Relaxed structures from a DFT study of these cases:
- dichlorodimethylsilane adsorbed on bare TiN(100)
- the reaction SiMe2Cl2 → SiMe2Cl* + Cl* (SiMe2Cl2 = dichlorodimethylsilane) on bare TiN(100)

They can include metastable forms and reference structures, such as a clean host or a free molecule. Learned potentials proposed many of the starting structures, and made any amorphous part.

A slab (C2Cl2H6N52SiTi52), relaxed in r2SCAN+rVV10 with the first 52 atoms held:
115
Lattice="10.77 0 0 0 10.77 0 0 0 25" pbc="T T F"
N 0 0 6
Ti 2.071 0.414 6
N 4.142 0.828 6
Ti 6.214 1.243 6
N 8.285 1.657 6
Ti 10.356 2.071 6
N 1.657 2.485 6
Ti 3.728 2.9 6
N 5.799 3.314 6
Ti 7.87 3.728 6
N 9.942 4.142 6
Ti 1.243 4.557 6
N 3.314 4.971 6
Ti 5.385 5.385 6
N 7.456 5.799 6
Ti 9.527 6.214 6
N 0.828 6.628 6
Ti 2.9 7.042 6
N 4.971 7.456 6
Ti 7.042 7.87 6
N 9.113 8.285 6
Ti 0.414 8.699 6
N 2.485 9.113 6
Ti 4.557 9.527 6
N 6.628 9.942 6
Ti 8.699 10.356 6
Ti 0 0 8.112
N 2.071 0.414 8.112
Ti 4.142 0.828 8.112
N 6.214 1.243 8.112
Ti 8.285 1.657 8.112
N 10.356 2.071 8.112
Ti 1.657 2.485 8.112
N 3.728 2.9 8.112
Ti 5.799 3.314 8.112
N 7.87 3.728 8.112
Ti 9.942 4.142 8.112
N 1.243 4.557 8.112
Ti 3.314 4.971 8.112
N 5.385 5.385 8.112
Ti 7.456 5.799 8.112
N 9.527 6.214 8.112
Ti 0.828 6.628 8.112
N 2.9 7.042 8.112
Ti 4.971 7.456 8.112
N 7.042 7.87 8.112
Ti 9.113 8.285 8.112
N 0.414 8.699 8.112
Ti 2.485 9.113 8.112
N 4.557 9.527 8.112
Ti 6.628 9.942 8.112
N 8.699 10.356 8.112
Ti 2.074 0.418 10.214
N 4.144 0.824 10.236
Ti 6.216 1.226 10.233
N 8.284 1.657 10.238
Ti 10.358 2.067 10.214
N 1.657 2.486 10.232
Ti 3.726 2.903 10.214
N 5.799 3.314 10.238
Ti 7.866 3.746 10.233
N 9.94 4.146 10.236
Ti 1.241 4.554 10.214
N 3.316 4.971 10.235
Ti 5.391 5.412 10.234
Ti 9.506 6.232 10.231
N 0.829 6.627 10.236
Ti 2.922 7.045 10.221
Ti 0.392 8.694 10.221
N 2.486 9.114 10.236
Ti 4.579 9.509 10.23
Ti 8.694 10.329 10.233
N -0.001 10.768 10.236
N 7.453 5.805 10.251
N 4.977 7.459 10.253
Ti 7.042 7.871 10.282
N 9.107 8.282 10.252
N 6.632 9.936 10.25
Ti 0.004 0.023 12.229
Ti 4.122 0.831 12.226
Ti 8.298 1.681 12.229
Ti 1.657 2.485 12.228
Ti 5.786 3.289 12.229
Ti 9.962 4.14 12.226
Ti 3.311 4.947 12.229
Ti 0.852 6.612 12.226
Ti 2.462 9.128 12.225
Ti 7.467 5.701 12.266
N 2.872 7.033 12.346
Ti 4.846 7.44 12.333
Ti 9.238 8.3 12.332
N 0.443 8.708 12.347
Ti 6.617 10.039 12.266
N 2.07 0.422 12.381
N 6.21 1.248 12.4
N 10.362 2.075 12.382
N 3.722 2.896 12.382
N 7.875 3.723 12.399
N 1.244 4.549 12.38
N 5.38 5.364 12.354
N 9.538 6.198 12.353
N 4.546 9.543 12.352
N 8.704 10.376 12.354
N 7.042 7.871 12.704
Si 7.044 7.871 14.45
Cl 4.693 7.398 14.837
Cl 9.388 8.34 14.838
H 6.606 5.457 14.927
H 8.376 5.813 14.941
H 5.708 9.926 14.937
H 7.477 10.284 14.935
C 7.379 6.179 15.2
C 6.703 9.561 15.201
H 7.351 6.27 16.289
H 6.723 9.467 16.29

A slab (C2Cl2H6N52SiTi52), relaxed in r2SCAN+rVV10 with the first 52 atoms held:
115
Lattice="10.77 0 0 0 10.77 0 0 0 25" pbc="T T F"
N 0 0 6
Ti 2.071 0.414 6
N 4.142 0.828 6
Ti 6.214 1.243 6
N 8.285 1.657 6
Ti 10.356 2.071 6
N 1.657 2.485 6
Ti 3.728 2.9 6
N 5.799 3.314 6
Ti 7.87 3.728 6
N 9.942 4.142 6
Ti 1.243 4.557 6
N 3.314 4.971 6
Ti 5.385 5.385 6
N 7.456 5.799 6
Ti 9.527 6.214 6
N 0.828 6.628 6
Ti 2.9 7.042 6
N 4.971 7.456 6
Ti 7.042 7.87 6
N 9.113 8.285 6
Ti 0.414 8.699 6
N 2.485 9.113 6
Ti 4.557 9.527 6
N 6.628 9.942 6
Ti 8.699 10.356 6
Ti 0 0 8.112
N 2.071 0.414 8.112
Ti 4.142 0.828 8.112
N 6.214 1.243 8.112
Ti 8.285 1.657 8.112
N 10.356 2.071 8.112
Ti 1.657 2.485 8.112
N 3.728 2.9 8.112
Ti 5.799 3.314 8.112
N 7.87 3.728 8.112
Ti 9.942 4.142 8.112
N 1.243 4.557 8.112
Ti 3.314 4.971 8.112
N 5.385 5.385 8.112
Ti 7.456 5.799 8.112
N 9.527 6.214 8.112
Ti 0.828 6.628 8.112
N 2.9 7.042 8.112
Ti 4.971 7.456 8.112
N 7.042 7.87 8.112
Ti 9.113 8.285 8.112
N 0.414 8.699 8.112
Ti 2.485 9.113 8.112
N 4.557 9.527 8.112
Ti 6.628 9.942 8.112
N 8.699 10.356 8.112
Ti 2.053 0.391 10.231
N 4.138 0.827 10.236
Ti 6.217 1.245 10.214
N 8.285 1.656 10.235
Ti 10.359 2.049 10.221
N 1.657 2.486 10.235
Ti 3.731 2.897 10.214
N 5.799 3.314 10.232
Ti 7.867 3.731 10.214
N 9.941 4.142 10.235
Ti 1.239 4.579 10.221
N 3.313 4.972 10.235
Ti 5.381 5.383 10.214
N 7.46 5.801 10.236
Ti 9.546 6.236 10.23
Ti 2.873 7.048 10.233
N 4.97 7.456 10.238
Ti 7.059 7.874 10.233
Ti 4.539 9.524 10.233
N 6.628 9.942 10.238
Ti 8.725 10.35 10.234
N 0.826 6.634 10.252
N 9.118 8.289 10.25
Ti 0.414 8.699 10.276
N 2.48 9.109 10.25
N 0.003 10.764 10.252
Ti 4.145 0.849 12.226
Ti 8.262 1.66 12.229
Ti 1.672 2.509 12.225
Ti 5.799 3.314 12.228
Ti 9.926 4.119 12.225
Ti 3.337 4.967 12.229
Ti 7.454 5.778 12.226
Ti 4.995 7.443 12.229
Ti 6.604 9.955 12.229
Ti 10.754 0.124 12.333
N 10.347 2.099 12.346
N 1.252 4.528 12.346
Ti 0.844 6.504 12.333
Ti 9.015 8.274 12.266
Ti 2.583 9.124 12.266
N 2.086 0.424 12.353
N 6.21 1.249 12.382
N 3.735 2.901 12.38
N 7.863 3.727 12.38
N 5.389 5.379 12.382
N 9.512 6.204 12.352
N 2.92 7.037 12.354
N 7.037 7.867 12.399
N 4.561 9.531 12.398
N 8.679 10.361 12.354
N 0.414 8.699 12.706
Si 0.413 8.7 14.452
Cl 10.715 0.277 14.838
Cl 0.883 6.35 14.838
H 9.125 7.368 14.935
H 2.825 8.261 14.937
H 8.772 9.139 14.942
H 2.471 10.031 14.942
C 9.493 8.361 15.204
C 2.104 9.036 15.204
H 9.589 8.375 16.293
H 2.009 9.013 16.294

A slab (C2Cl2H6N52SiTi52), relaxed in r2SCAN+rVV10 with the first 52 atoms held:
115
Lattice="10.77 0 0 0 10.77 0 0 0 25" pbc="T T F"
N 0 0 6
Ti 2.071 0.414 6
N 4.142 0.828 6
Ti 6.214 1.243 6
N 8.285 1.657 6
Ti 10.356 2.071 6
N 1.657 2.485 6
Ti 3.728 2.9 6
N 5.799 3.314 6
Ti 7.87 3.728 6
N 9.942 4.142 6
Ti 1.243 4.557 6
N 3.314 4.971 6
Ti 5.385 5.385 6
N 7.456 5.799 6
Ti 9.527 6.214 6
N 0.828 6.628 6
Ti 2.9 7.042 6
N 4.971 7.456 6
Ti 7.042 7.87 6
N 9.113 8.285 6
Ti 0.414 8.699 6
N 2.485 9.113 6
Ti 4.557 9.527 6
N 6.628 9.942 6
Ti 8.699 10.356 6
Ti 0 0 8.112
N 2.071 0.414 8.112
Ti 4.142 0.828 8.112
N 6.214 1.243 8.112
Ti 8.285 1.657 8.112
N 10.356 2.071 8.112
Ti 1.657 2.485 8.112
N 3.728 2.9 8.112
Ti 5.799 3.314 8.112
N 7.87 3.728 8.112
Ti 9.942 4.142 8.112
N 1.243 4.557 8.112
Ti 3.314 4.971 8.112
N 5.385 5.385 8.112
Ti 7.456 5.799 8.112
N 9.527 6.214 8.112
Ti 0.828 6.628 8.112
N 2.9 7.042 8.112
Ti 4.971 7.456 8.112
N 7.042 7.87 8.112
Ti 9.113 8.285 8.112
N 0.414 8.699 8.112
Ti 2.485 9.113 8.112
N 4.557 9.527 8.112
Ti 6.628 9.942 8.112
N 8.699 10.356 8.112
N 0.002 0.001 10.242
Ti 2.078 0.425 10.238
N 4.141 0.828 10.241
Ti 6.202 1.24 10.23
N 8.285 1.658 10.242
Ti 10.367 2.072 10.233
N 1.658 2.485 10.24
Ti 3.72 2.889 10.247
N 5.798 3.312 10.239
Ti 7.872 3.728 10.224
N 9.943 4.142 10.24
Ti 1.246 4.548 10.231
N 3.314 4.968 10.239
Ti 5.385 5.382 10.227
N 7.456 5.798 10.241
Ti 9.528 6.214 10.225
N 0.829 6.627 10.241
Ti 2.899 7.042 10.224
N 4.97 7.457 10.242
Ti 7.041 7.87 10.225
N 9.113 8.286 10.24
Ti 0.415 8.701 10.225
N 2.485 9.116 10.242
Ti 4.555 9.536 10.233
N 6.627 9.941 10.24
Ti 8.697 10.357 10.224
Ti 8.286 1.657 12.235
Ti 5.805 3.313 12.23
Ti 9.938 4.146 12.234
Ti 3.312 4.977 12.23
Ti 7.456 5.8 12.236
Ti 0.827 6.629 12.234
Ti 4.971 7.457 12.236
Ti 9.114 8.283 12.235
Ti 2.483 9.111 12.236
Ti 6.632 9.94 12.234
Ti 10.768 10.766 12.236
Ti 4.145 0.826 12.27
Ti 1.654 2.486 12.271
N 2.066 0.406 12.378
N 6.222 1.243 12.383
N 10.348 2.071 12.386
N 3.733 2.907 12.398
N 7.87 3.729 12.393
N 1.24 4.565 12.382
N 5.386 5.385 12.397
N 9.526 6.214 12.394
N 2.899 7.042 12.394
N 7.043 7.87 12.393
N 0.413 8.698 12.393
N 4.559 9.519 12.387
N 8.699 10.355 12.392
H 4.437 3.964 14.757
Cl 4.211 0.612 15.126
Cl 1.432 2.467 15.124
C 4.292 3.745 15.818
Si 3.277 2.223 16.035
H 5.274 3.615 16.28
H 3.798 4.601 16.283
H 2.355 0.848 17.849
C 2.961 1.753 17.794
H 3.904 1.571 18.313
H 2.43 2.556 18.31

A slab (C2Cl2H6N52SiTi52), relaxed in r2SCAN+rVV10 with the first 52 atoms held:
115
Lattice="10.77 0 0 0 10.77 0 0 0 25" pbc="T T F"
N 0 0 6
Ti 2.071 0.414 6
N 4.142 0.828 6
Ti 6.214 1.243 6
N 8.285 1.657 6
Ti 10.356 2.071 6
N 1.657 2.485 6
Ti 3.728 2.9 6
N 5.799 3.314 6
Ti 7.87 3.728 6
N 9.942 4.142 6
Ti 1.243 4.557 6
N 3.314 4.971 6
Ti 5.385 5.385 6
N 7.456 5.799 6
Ti 9.527 6.214 6
N 0.828 6.628 6
Ti 2.9 7.042 6
N 4.971 7.456 6
Ti 7.042 7.87 6
N 9.113 8.285 6
Ti 0.414 8.699 6
N 2.485 9.113 6
Ti 4.557 9.527 6
N 6.628 9.942 6
Ti 8.699 10.356 6
Ti 0 0 8.112
N 2.071 0.414 8.112
Ti 4.142 0.828 8.112
N 6.214 1.243 8.112
Ti 8.285 1.657 8.112
N 10.356 2.071 8.112
Ti 1.657 2.485 8.112
N 3.728 2.9 8.112
Ti 5.799 3.314 8.112
N 7.87 3.728 8.112
Ti 9.942 4.142 8.112
N 1.243 4.557 8.112
Ti 3.314 4.971 8.112
N 5.385 5.385 8.112
Ti 7.456 5.799 8.112
N 9.527 6.214 8.112
Ti 0.828 6.628 8.112
N 2.9 7.042 8.112
Ti 4.971 7.456 8.112
N 7.042 7.87 8.112
Ti 9.113 8.285 8.112
N 0.414 8.699 8.112
Ti 2.485 9.113 8.112
N 4.557 9.527 8.112
Ti 6.628 9.942 8.112
N 8.699 10.356 8.112
Ti 2.076 0.409 10.227
N 4.144 0.827 10.243
Ti 6.218 1.221 10.226
N 8.286 1.653 10.245
Ti 10.356 2.067 10.224
N 1.657 2.486 10.241
Ti 3.729 2.901 10.23
N 5.801 3.312 10.242
Ti 7.87 3.73 10.229
N 9.939 4.145 10.243
Ti 1.238 4.571 10.234
N 3.313 4.974 10.243
Ti 5.385 5.393 10.226
N 7.457 5.807 10.248
Ti 9.534 6.238 10.236
Ti 2.88 7.041 10.233
N 4.972 7.459 10.246
Ti 7.062 7.897 10.232
N 9.113 8.284 10.236
Ti 0.39 8.683 10.231
N 2.485 9.111 10.245
Ti 4.584 9.53 10.222
Ti 8.68 10.333 10.231
N 10.766 10.765 10.247
N 0.825 6.629 10.254
N 6.629 9.942 10.275
Ti 0.006 0.007 12.239
Ti 4.146 0.823 12.242
Ti 8.28 1.653 12.242
Ti 1.658 2.485 12.236
Ti 5.799 3.32 12.235
Ti 9.94 4.135 12.237
Ti 3.316 4.976 12.241
Ti 7.453 5.796 12.244
Ti 4.972 7.463 12.241
Ti 2.481 9.109 12.235
N 6.21 1.26 12.339
N 9.518 6.191 12.324
Ti 0.831 6.621 12.335
N 7.036 7.859 12.348
N 0.428 8.716 12.337
N 4.54 9.524 12.332
N 2.072 0.414 12.387
N 10.357 2.07 12.385
N 3.729 2.9 12.385
N 7.869 3.728 12.389
N 1.245 4.544 12.369
N 5.384 5.386 12.386
N 2.907 7.045 12.374
Ti 9.113 8.3 12.373
N 8.707 10.367 12.355
Ti 6.623 9.942 12.469
Cl 6.513 9.976 14.824
Cl 0.598 6.693 14.918
Si 9.429 7.856 14.933
H 8.204 5.677 15.06
C 8.272 6.573 15.69
H 7.275 7.016 15.77
H 10.666 9.774 15.933
C 9.851 9.12 16.255
H 8.97 9.74 16.437
H 8.584 6.246 16.686
H 10.148 8.645 17.193

A slab (C2Cl2H6N52SiTi52), relaxed in r2SCAN+rVV10 with the first 52 atoms held:
115
Lattice="10.77 0 0 0 10.77 0 0 0 25" pbc="T T F"
N 0 0 6
Ti 2.071 0.414 6
N 4.142 0.828 6
Ti 6.214 1.243 6
N 8.285 1.657 6
Ti 10.356 2.071 6
N 1.657 2.485 6
Ti 3.728 2.9 6
N 5.799 3.314 6
Ti 7.87 3.728 6
N 9.942 4.142 6
Ti 1.243 4.557 6
N 3.314 4.971 6
Ti 5.385 5.385 6
N 7.456 5.799 6
Ti 9.527 6.214 6
N 0.828 6.628 6
Ti 2.9 7.042 6
N 4.971 7.456 6
Ti 7.042 7.87 6
N 9.113 8.285 6
Ti 0.414 8.699 6
N 2.485 9.113 6
Ti 4.557 9.527 6
N 6.628 9.942 6
Ti 8.699 10.356 6
Ti 0 0 8.112
N 2.071 0.414 8.112
Ti 4.142 0.828 8.112
N 6.214 1.243 8.112
Ti 8.285 1.657 8.112
N 10.356 2.071 8.112
Ti 1.657 2.485 8.112
N 3.728 2.9 8.112
Ti 5.799 3.314 8.112
N 7.87 3.728 8.112
Ti 9.942 4.142 8.112
N 1.243 4.557 8.112
Ti 3.314 4.971 8.112
N 5.385 5.385 8.112
Ti 7.456 5.799 8.112
N 9.527 6.214 8.112
Ti 0.828 6.628 8.112
N 2.9 7.042 8.112
Ti 4.971 7.456 8.112
N 7.042 7.87 8.112
Ti 9.113 8.285 8.112
N 0.414 8.699 8.112
Ti 2.485 9.113 8.112
N 4.557 9.527 8.112
Ti 6.628 9.942 8.112
N 8.699 10.356 8.112
N 0 0 10.24
Ti 2.06 0.422 10.238
N 4.139 0.828 10.242
Ti 6.212 1.242 10.224
N 8.286 1.657 10.239
Ti 10.367 2.062 10.247
N 1.657 2.485 10.24
Ti 3.719 2.897 10.233
N 5.798 3.312 10.242
Ti 7.873 3.728 10.226
N 9.944 4.14 10.239
Ti 1.246 4.546 10.23
N 3.315 4.97 10.24
Ti 5.387 5.384 10.226
N 7.457 5.799 10.241
Ti 9.528 6.215 10.224
N 0.828 6.628 10.243
Ti 2.899 7.04 10.225
N 4.97 7.456 10.239
Ti 7.041 7.871 10.226
N 9.114 8.285 10.24
Ti 0.413 8.71 10.231
N 2.484 9.116 10.241
Ti 4.554 9.527 10.224
N 6.629 9.942 10.241
Ti 8.707 10.358 10.231
Ti 4.145 0.825 12.235
Ti 8.28 1.656 12.231
Ti 5.798 3.313 12.236
Ti 9.942 4.149 12.23
Ti 3.316 4.975 12.234
Ti 7.455 5.798 12.235
Ti 0.829 6.629 12.234
Ti 4.972 7.457 12.235
Ti 9.11 8.28 12.234
Ti 2.488 9.112 12.235
Ti 6.628 9.941 12.234
Ti 1.659 2.486 12.27
Ti 10.768 10.766 12.27
N 2.079 0.409 12.378
N 6.214 1.242 12.394
N 10.349 2.076 12.399
N 3.737 2.903 12.386
N 7.87 3.728 12.397
N 1.242 4.564 12.382
N 5.386 5.386 12.393
N 9.527 6.213 12.394
N 2.901 7.042 12.392
N 7.042 7.869 12.393
N 0.415 8.691 12.386
N 4.557 9.526 12.392
N 8.69 10.353 12.383
H 9.29 2.78 14.786
Cl 1.88 2.552 15.123
Cl 0.02 10.543 15.126
C 9.526 2.635 15.844
Si 0.276 1.615 16.041
H 8.674 2.145 16.322
H 9.666 3.617 16.302
H 1.668 0.685 17.833
C 0.763 1.291 17.792
H 10.736 0.758 18.316
H 0.953 2.231 18.314

A slab (C2Cl2H6N52SiTi52), relaxed in r2SCAN+rVV10 with the first 52 atoms held:
115
Lattice="10.77 0 0 0 10.77 0 0 0 25" pbc="T T F"
N 0 0 6
Ti 2.071 0.414 6
N 4.142 0.828 6
Ti 6.214 1.243 6
N 8.285 1.657 6
Ti 10.356 2.071 6
N 1.657 2.485 6
Ti 3.728 2.9 6
N 5.799 3.314 6
Ti 7.87 3.728 6
N 9.942 4.142 6
Ti 1.243 4.557 6
N 3.314 4.971 6
Ti 5.385 5.385 6
N 7.456 5.799 6
Ti 9.527 6.214 6
N 0.828 6.628 6
Ti 2.9 7.042 6
N 4.971 7.456 6
Ti 7.042 7.87 6
N 9.113 8.285 6
Ti 0.414 8.699 6
N 2.485 9.113 6
Ti 4.557 9.527 6
N 6.628 9.942 6
Ti 8.699 10.356 6
Ti 0 0 8.112
N 2.071 0.414 8.112
Ti 4.142 0.828 8.112
N 6.214 1.243 8.112
Ti 8.285 1.657 8.112
N 10.356 2.071 8.112
Ti 1.657 2.485 8.112
N 3.728 2.9 8.112
Ti 5.799 3.314 8.112
N 7.87 3.728 8.112
Ti 9.942 4.142 8.112
N 1.243 4.557 8.112
Ti 3.314 4.971 8.112
N 5.385 5.385 8.112
Ti 7.456 5.799 8.112
N 9.527 6.214 8.112
Ti 0.828 6.628 8.112
N 2.9 7.042 8.112
Ti 4.971 7.456 8.112
N 7.042 7.87 8.112
Ti 9.113 8.285 8.112
N 0.414 8.699 8.112
Ti 2.485 9.113 8.112
N 4.557 9.527 8.112
Ti 6.628 9.942 8.112
N 8.699 10.356 8.112
Ti 2.049 0.409 10.225
N 4.14 0.828 10.242
Ti 6.221 1.245 10.224
N 8.287 1.656 10.245
Ti 10.359 2.043 10.222
N 1.656 2.484 10.243
Ti 3.728 2.9 10.23
N 5.802 3.316 10.243
Ti 7.87 3.747 10.233
N 9.941 4.142 10.245
Ti 1.238 4.554 10.228
N 3.315 4.971 10.242
Ti 5.399 5.389 10.235
Ti 9.511 6.24 10.232
N 0.823 6.633 10.248
Ti 2.894 7.041 10.226
N 4.973 7.458 10.244
Ti 7.066 7.863 10.234
N 9.112 8.285 10.236
Ti 0.389 8.717 10.234
N 2.481 9.111 10.245
Ti 4.557 9.528 10.227
N 6.634 9.941 10.247
Ti 8.725 10.338 10.229
N 7.457 5.802 10.254
N 0 10.768 10.275
Ti 4.148 0.829 12.234
Ti 8.292 1.655 12.24
Ti 1.652 2.482 12.242
Ti 5.804 3.312 12.241
Ti 9.939 4.144 12.235
Ti 3.313 4.97 12.238
Ti 0.834 6.623 12.242
Ti 4.967 7.457 12.239
Ti 2.483 9.116 12.241
Ti 6.622 9.946 12.239
N 2.091 0.418 12.334
N 10.353 2.086 12.337
Ti 7.453 5.795 12.336
N 9.544 6.198 12.325
N 7.02 7.881 12.336
N 0.425 8.691 12.348
N 6.214 1.244 12.385
N 3.729 2.898 12.385
N 7.874 3.719 12.369
N 1.242 4.556 12.388
N 5.375 5.383 12.375
N 2.899 7.041 12.386
Ti 9.109 8.297 12.372
N 4.557 9.53 12.387
N 8.687 10.361 12.354
Ti 0.005 0.002 12.469
Cl 0.094 0.075 14.824
Cl 7.63 5.957 14.917
Si 8.965 7.783 14.935
H 0.164 6.254 15.118
C 10.512 7.058 15.731
H 0.487 7.855 15.816
H 7.046 9.055 15.884
C 8.053 8.801 16.223
H 8.603 9.73 16.386
H 10.33 6.648 16.728
H 7.966 8.271 17.175

A slab (C2Cl2H6N52SiTi52), relaxed in r2SCAN+rVV10 with the first 52 atoms held:
115
Lattice="10.77 0 0 0 10.77 0 0 0 25" pbc="T T F"
N 0 0 6
Ti 2.071 0.414 6
N 4.142 0.828 6
Ti 6.214 1.243 6
N 8.285 1.657 6
Ti 10.356 2.071 6
N 1.657 2.485 6
Ti 3.728 2.9 6
N 5.799 3.314 6
Ti 7.87 3.728 6
N 9.942 4.142 6
Ti 1.243 4.557 6
N 3.314 4.971 6
Ti 5.385 5.385 6
N 7.456 5.799 6
Ti 9.527 6.214 6
N 0.828 6.628 6
Ti 2.9 7.042 6
N 4.971 7.456 6
Ti 7.042 7.87 6
N 9.113 8.285 6
Ti 0.414 8.699 6
N 2.485 9.113 6
Ti 4.557 9.527 6
N 6.628 9.942 6
Ti 8.699 10.356 6
Ti 0 0 8.112
N 2.071 0.414 8.112
Ti 4.142 0.828 8.112
N 6.214 1.243 8.112
Ti 8.285 1.657 8.112
N 10.356 2.071 8.112
Ti 1.657 2.485 8.112
N 3.728 2.9 8.112
Ti 5.799 3.314 8.112
N 7.87 3.728 8.112
Ti 9.942 4.142 8.112
N 1.243 4.557 8.112
Ti 3.314 4.971 8.112
N 5.385 5.385 8.112
Ti 7.456 5.799 8.112
N 9.527 6.214 8.112
Ti 0.828 6.628 8.112
N 2.9 7.042 8.112
Ti 4.971 7.456 8.112
N 7.042 7.87 8.112
Ti 9.113 8.285 8.112
N 0.414 8.699 8.112
Ti 2.485 9.113 8.112
N 4.557 9.527 8.112
Ti 6.628 9.942 8.112
N 8.699 10.356 8.112
Ti 2.063 0.402 10.226
N 4.145 0.83 10.236
Ti 6.236 1.25 10.216
Ti 10.334 2.063 10.219
N 1.655 2.487 10.237
Ti 3.735 2.898 10.213
N 5.801 3.315 10.237
Ti 7.871 3.707 10.214
N 9.941 4.141 10.241
Ti 1.242 4.575 10.233
N 3.316 4.971 10.235
Ti 5.386 5.384 10.215
N 7.46 5.795 10.239
Ti 9.541 6.223 10.241
N 0.825 6.628 10.243
Ti 2.876 7.044 10.237
N 4.971 7.457 10.239
Ti 7.059 7.877 10.231
N 9.115 8.29 10.239
Ti 0.41 8.688 10.237
N 2.48 9.11 10.241
Ti 4.546 9.528 10.23
N 6.626 9.943 10.239
Ti 8.705 10.371 10.229
N 0 10.768 10.241
N 8.285 1.657 10.266
Ti 10.754 0.108 12.232
Ti 4.138 0.847 12.226
Ti 1.675 2.507 12.224
Ti 5.805 3.31 12.235
Ti 9.921 4.115 12.238
Ti 3.341 4.968 12.23
Ti 7.452 5.783 12.226
Ti 4.989 7.447 12.231
Ti 9.006 8.267 12.249
Ti 2.581 9.133 12.242
Ti 6.608 9.962 12.235
N 6.197 1.244 12.343
N 10.369 2.077 12.347
N 7.861 3.738 12.342
Ti 0.849 6.506 12.295
N 8.699 10.347 12.335
N 2.07 0.42 12.38
Ti 8.263 1.655 12.441
N 3.735 2.902 12.381
N 1.252 4.538 12.38
N 5.389 5.382 12.382
N 9.518 6.207 12.379
N 2.912 7.044 12.371
N 7.033 7.868 12.395
N 4.555 9.534 12.399
N 0.413 8.716 12.718
Si 0.302 8.599 14.431
H 8.596 8.086 14.646
Cl 8.313 1.635 14.827
Cl 0.896 6.614 14.973
C 9.346 8.737 15.118
H 2.519 9.57 15.051
H 8.983 9.769 15.084
H 1.216 10.749 15.239
C 1.477 9.695 15.366
H 9.38 8.414 16.163
H 1.428 9.455 16.431
